Relaxed structures from a DFT study of a free-standing (011) film of 5 cation layers cut from polar orthorhombic (Pmn21) HfO2; indexed on a 3.4 × 5.1 × 3.8 Å cell, with 1 × (F⁻ added on the positive face and O replaced by F on the negative face) per 43 Å² cell

They can include metastable forms, forms that only their symmetry keeps from distorting, and reference structures, such as a clean host or a free molecule. Many lattices were held, and may come from another functional. Learned potentials proposed many of the starting structures, and made any amorphous part.

A film (2 F, 20 Hf and 39 O atoms), relaxed in r2SCAN+rVV10:
61
Lattice="6.8114 0 0 3.4057 6.3776 0 0 0 29.5" pbc="T T F"
F 8.516 4.61 7.01
O 5.11 4.476 7.15
O 3.432 0.486 7.349
O 6.789 0.486 7.349
Hf 5.111 1.513 8.12
O 3.316 2.813 8.133
O 6.904 2.813 8.132
Hf 3.473 4.912 8.148
Hf 6.748 4.912 8.147
Hf 1.705 1.508 8.155
O 5.11 6.047 9.136
O 8.517 6.044 9.109
O 5.111 2.13 10.103
O 1.704 2.086 10.168
O 3.425 4.463 10.281
O 6.795 4.462 10.278
Hf 8.515 5.625 11.134
Hf 3.409 2.565 11.225
Hf 6.812 2.567 11.222
Hf 5.11 5.63 11.174
O 3.418 0.436 11.318
O 6.801 0.438 11.322
O 5.111 3.746 12.12
O 8.515 3.751 12.109
O 5.106 6.205 13.245
O 8.519 6.195 13.249
O 3.406 2.206 13.307
O 6.814 2.204 13.313
Hf 5.111 3.378 14.201
Hf 8.514 3.384 14.195
Hf 3.41 0.307 14.287
Hf 6.809 0.315 14.265
O 3.41 4.54 14.398
O 6.809 4.536 14.381
O 1.724 1.539 15.172
O 5.091 1.534 15.173
O 5.096 3.917 16.288
O 8.529 3.923 16.284
O 3.407 6.365 16.351
O 6.813 6.36 16.351
Hf 3.407 4.483 17.22
Hf 1.687 1.164 17.279
Hf 5.127 1.165 17.282
Hf 6.813 4.435 17.327
O 6.813 2.32 17.35
O 3.406 2.258 17.676
O 5.143 5.673 18.171
O 8.482 5.673 18.172
O 3.407 4.226 19.232
O 1.593 1.588 19.384
O 5.221 1.589 19.384
O 6.813 4.126 19.369
Hf 3.406 2.358 20.075
Hf 5.104 5.342 20.23
Hf 8.521 5.342 20.231
Hf 6.813 2.313 20.612
O 3.407 0.059 20.747
O 3.407 6.328 20.803
O 4.983 3.505 21.09
O 8.643 3.505 21.091
F 6.814 2.011 22.49

A film (2 F, 20 Hf and 39 O atoms), relaxed in r2SCAN+rVV10:
61
Lattice="6.8114 0 0 3.4057 6.3776 0 0 0 28.7" pbc="T T F"
F 8.577 4.685 6.993
O 5.106 4.035 7.439
O 3.484 0.531 7.5
O 6.745 0.522 7.544
Hf 5.159 1.962 8.064
O 7.109 2.878 8.128
Hf 1.72 1.429 8.286
Hf 3.407 4.917 8.317
Hf 6.856 4.924 8.277
O 3.209 2.832 8.404
O 5.107 5.928 9.185
O 8.531 5.749 9.251
O 5.209 2.014 10.102
O 1.627 1.971 10.297
O 6.738 4.329 10.369
O 3.475 4.418 10.451
O 3.431 0.343 11.198
Hf 3.406 2.429 11.221
Hf 5.175 5.464 11.266
Hf 8.531 5.553 11.262
Hf 6.808 2.486 11.403
O 6.907 0.314 11.707
O 5.099 3.539 12.192
O 8.377 3.735 12.215
O 3.12 1.975 13.202
O 8.434 6.351 13.274
O 5.379 5.824 13.403
O 6.793 2.239 13.533
Hf 0.101 0.157 14.096
O 3.379 4.452 14.065
Hf 1.808 3.211 14.274
Hf 5.237 3.616 14.301
Hf 3.52 0.384 14.516
O 7.103 4.551 14.849
O 1.635 1.321 15.217
O 4.646 1.982 15.348
O 9.459 6.184 15.899
O 5.037 4.584 16.148
O 2.11 3.63 16.466
O 3.386 0.244 16.693
O 6.748 2.542 17.027
Hf 6.993 4.555 17.016
Hf 5.362 1.127 17.286
Hf 1.886 1.663 17.292
Hf 3.625 4.691 17.531
O 0.602 0.251 17.988
O 3.802 2.469 18.016
O 8.453 5.504 18.278
O 5.705 4.621 18.638
O 1.616 2.4 19.251
O 5.553 1.456 19.534
O 3.435 4.46 19.794
Hf 3.668 2.384 20.102
Hf 8.765 5.831 20.24
O 3.387 0.384 20.431
Hf 5.411 5.195 20.487
Hf 7.118 2.324 20.709
O 7.42 4.428 20.94
O 0.375 0.246 21.158
O 5.215 3.252 21.25
F 2.209 2.419 21.707

A film (2 F, 20 Hf and 39 O atoms), relaxed in r2SCAN+rVV10:
61
Lattice="6.8114 0 0 3.4057 6.3776 0 0 0 29.6" pbc="T T F"
F 8.515 4.886 6.983
O 5.108 4.227 7.425
O 3.484 0.703 7.535
O 6.733 0.702 7.537
Hf 5.109 2.164 8.05
O 3.146 3.042 8.229
O 7.072 3.043 8.225
Hf 1.703 1.602 8.285
Hf 3.382 5.096 8.295
Hf 6.836 5.097 8.294
O 5.109 6.092 9.195
O 8.514 5.892 9.261
O 5.109 2.25 10.079
O 1.702 2.115 10.303
O 3.477 4.517 10.433
O 6.739 4.516 10.431
Hf 3.418 2.598 11.337
Hf 6.799 2.6 11.334
Hf 8.513 5.626 11.252
Hf 5.108 5.666 11.277
O 3.453 0.495 11.406
O 6.762 0.497 11.41
O 5.109 3.749 12.241
O 8.513 3.754 12.221
O 5.104 6.233 13.334
O 3.404 2.221 13.426
O 6.812 2.218 13.433
O 8.517 6.2 13.387
Hf 5.109 3.383 14.32
Hf 8.512 3.399 14.312
Hf 3.408 0.322 14.407
Hf 6.808 0.329 14.385
O 3.416 4.554 14.514
O 6.799 4.551 14.497
O 5.089 1.543 15.296
O 1.721 1.551 15.291
O 5.093 3.925 16.412
O 8.527 3.938 16.4
O 3.407 6.376 16.472
O 6.808 6.371 16.472
Hf 3.404 4.493 17.341
Hf 1.686 1.173 17.401
Hf 5.125 1.176 17.405
Hf 6.81 4.446 17.449
O 6.813 2.33 17.473
O 3.403 2.269 17.799
O 5.141 5.682 18.294
O 8.479 5.684 18.294
O 3.403 4.237 19.354
O 1.59 1.597 19.507
O 5.218 1.6 19.507
O 6.811 4.136 19.492
Hf 3.403 2.369 20.198
Hf 5.101 5.353 20.353
Hf 8.518 5.352 20.353
Hf 6.81 2.323 20.738
O 3.404 0.07 20.87
O 3.403 6.338 20.928
O 4.98 3.516 21.213
O 8.64 3.514 21.213
F 6.81 2.023 22.617

A film (2 F, 20 Hf and 39 O atoms), relaxed in r2SCAN+rVV10:
61
Lattice="6.8114 0 0 3.4057 6.3776 0 0 0 28.6" pbc="T T F"
F 8.548 4.363 7.017
O 5.095 4.275 7.15
O 3.435 0.314 7.344
O 6.803 0.28 7.332
O 6.901 2.616 8.047
Hf 5.145 1.303 8.123
Hf 6.746 4.713 8.122
Hf 1.704 1.327 8.168
Hf 3.477 4.73 8.172
O 3.378 2.596 8.333
O 8.548 5.831 9.084
O 5.069 5.881 9.128
O 5.232 1.807 10.155
O 1.631 1.96 10.162
O 6.741 4.247 10.198
O 3.423 4.347 10.32
O 3.389 0.259 11.086
Hf 3.43 2.363 11.084
Hf 8.543 5.576 11.148
Hf 5.173 5.392 11.161
Hf 6.836 2.453 11.31
O 0.151 0.253 11.631
O 5.098 3.497 12.075
O 8.317 3.788 12.128
O 3.063 1.939 13.047
O 5.041 0.005 13.131
O 5.404 5.775 13.311
O 6.799 2.223 13.435
O 3.388 4.433 13.938
Hf 0.126 0.139 13.971
Hf 1.819 3.202 14.155
Hf 5.261 3.622 14.185
Hf 3.536 0.375 14.396
O 7.126 4.55 14.743
O 1.645 1.301 15.098
O 4.612 1.999 15.218
O 9.432 6.189 15.753
O 5.043 4.586 16.03
O 2.119 3.621 16.352
O 3.392 0.238 16.581
O 6.748 2.538 16.891
Hf 7.004 4.55 16.899
Hf 5.365 1.122 17.157
Hf 1.893 1.653 17.166
Hf 3.632 4.677 17.414
O 0.596 0.245 17.849
O 3.811 2.463 17.898
O 8.462 5.497 18.156
O 5.708 4.618 18.519
O 1.621 2.387 19.126
O 5.56 1.447 19.411
O 3.442 4.452 19.673
Hf 3.675 2.374 19.98
Hf 8.772 5.824 20.118
O 3.395 0.376 20.314
Hf 5.419 5.186 20.369
Hf 7.124 2.314 20.585
O 7.427 4.417 20.814
O 0.383 0.237 21.035
O 5.221 3.243 21.128
F 2.214 2.412 21.583
